Relaxed surfaces of Hf3Al (Pm-3m)

Miller indices refer to the conventional cell with roughly a = 4.3 Å. A slab's termination, or an adsorbate's site, needn't be the most stable one. Unless it was free, the lattice is the bulk crystal's, which may come from another functional.

A (111) slab (6 Al and 18 Hf atoms), relaxed in r2SCAN:
24
Lattice="6.1093 0 0 3.0547 5.2908 0 0 0 27.4706" pbc="T T F"
Al 6.109 3.527 7.523
Hf 1.546 0.892 7.557
Hf 4.564 0.892 7.557
Hf 3.055 3.506 7.557
Hf 6.109 1.738 9.992
Al 3.055 1.764 9.953
Hf 4.559 4.422 9.992
Hf 7.659 4.422 9.992
Al 0 0 12.478
Hf 4.584 2.647 12.505
Hf 7.634 2.647 12.505
Hf 6.109 5.288 12.505
Hf 1.525 0.88 14.966
Hf 4.584 0.88 14.966
Hf 3.055 3.53 14.966
Al 6.109 3.527 14.992
Al 3.055 1.764 17.518
Hf 6.109 1.79 17.479
Hf 4.605 4.396 17.479
Hf 7.614 4.396 17.479
Al 0 0 19.948
Hf 3.055 0.021 19.913
Hf 1.546 2.635 19.913
Hf 4.564 2.635 19.913

A (100) slab (4 Al and 12 Hf atoms), relaxed in r2SCAN with the first 8 atoms held:
16
Lattice="4.32 0 0 0 4.32 0 0 0 30.1199" pbc="T T F"
Al 0 0 11.82
Hf 2.16 2.16 11.82
Hf 2.16 0 13.98
Hf 0 2.16 13.98
Al 0 0 16.14
Hf 2.16 2.16 16.14
Hf 2.16 0 18.3
Hf 0 2.16 18.3
Hf 2.16 2.16 7.511
Al 0 0 7.614
Hf 2.16 0 9.616
Hf 0 2.16 9.616
Al 0 0 20.519
Hf 2.16 2.16 20.49
Hf 2.16 0 22.563
Hf 0 2.16 22.563

A (221) slab (16 Al and 48 Hf atoms), relaxed in r2SCAN:
64
Lattice="6.1093 0 0 0 18.328 0 0 0 26.5199" pbc="T T F"
Hf 1.576 1.577 7.666
Hf 4.534 1.577 7.666
Al 0 8.026 8.302
Hf 3.055 8.117 8.288
Hf 0 17.381 8.317
Al 3.055 17.395 8.286
Hf 1.561 5.623 8.92
Hf 4.548 5.623 8.92
Hf 1.504 14.822 9.009
Hf 4.605 14.822 9.009
Al 0 12.25 9.634
Hf 3.055 12.208 9.642
Hf 0 3.031 9.728
Al 3.055 3.051 9.693
Hf 1.553 9.657 10.342
Hf 4.557 9.657 10.342
Hf 1.504 0.531 10.434
Hf 4.605 0.531 10.434
Al 3.055 7.111 11.001
Hf 0 7.086 11.09
Al 0 16.291 11.094
Hf 3.055 16.283 11.138
Hf 1.536 4.579 11.807
Hf 4.573 4.579 11.807
Hf 1.542 13.76 11.804
Hf 4.567 13.76 11.804
Hf 0 11.181 12.496
Al 3.055 11.219 12.48
Al 0 2.04 12.575
Hf 3.055 2.028 12.621
Hf 1.533 8.662 13.203
Hf 4.577 8.662 13.203
Hf 1.533 17.812 13.317
Hf 4.577 17.812 13.317
Al 0 6.106 13.945
Hf 3.055 6.118 13.899
Hf 0 15.293 14.024
Al 3.055 15.255 14.04
Hf 1.536 3.567 14.713
Hf 4.573 3.567 14.713
Hf 1.542 12.714 14.716
Hf 4.567 12.714 14.716
Hf 0 1.059 15.43
Al 0 10.183 15.426
Hf 3.055 10.19 15.382
Al 3.055 1.034 15.518
Hf 1.504 7.614 16.085
Hf 4.605 7.614 16.085
Hf 1.553 16.817 16.178
Hf 4.557 16.817 16.178
Hf 0 5.115 16.792
Al 3.055 5.095 16.827
Al 0 14.224 16.885
Hf 3.055 14.266 16.878
Hf 1.504 11.652 17.511
Hf 4.605 11.652 17.511
Hf 1.561 2.522 17.6
Hf 4.548 2.522 17.6
Hf 3.055 0.028 18.232
Al 0 0.12 18.218
Hf 0 9.093 18.203
Al 3.055 9.079 18.234
Hf 1.576 6.568 18.854
Hf 4.534 6.568 18.854

A (211) slab (7 Al and 21 Hf atoms), relaxed in r2SCAN with the first 12 atoms held:
28
Lattice="6.1093 0 0 0 7.4824 0 0 0 26.4635" pbc="T T F"
Hf 1.527 2.494 11.027
Hf 4.582 2.494 11.027
Al 0 4.988 11.909
Hf 3.055 4.988 11.909
Hf 1.527 0 12.791
Hf 4.582 0 12.791
Hf 0 2.494 13.673
Al 3.055 2.494 13.673
Hf 1.527 4.988 14.554
Hf 4.582 4.988 14.554
Al 0 0 15.436
Hf 3.055 0 15.436
Hf 1.541 0.062 7.667
Hf 4.568 0.062 7.667
Hf 3.055 2.406 8.393
Al 0 2.462 8.374
Hf 1.516 5.001 9.307
Hf 4.594 5.001 9.307
Al 3.055 0.01 10.128
Hf 0 7.447 10.188
Hf 1.554 2.503 16.302
Hf 4.555 2.503 16.302
Hf 0 5.009 17.204
Al 3.055 4.996 17.207
Hf 1.542 0.02 18.042
Hf 4.568 0.02 18.042
Al 0 2.409 18.779
Hf 3.055 2.579 18.842
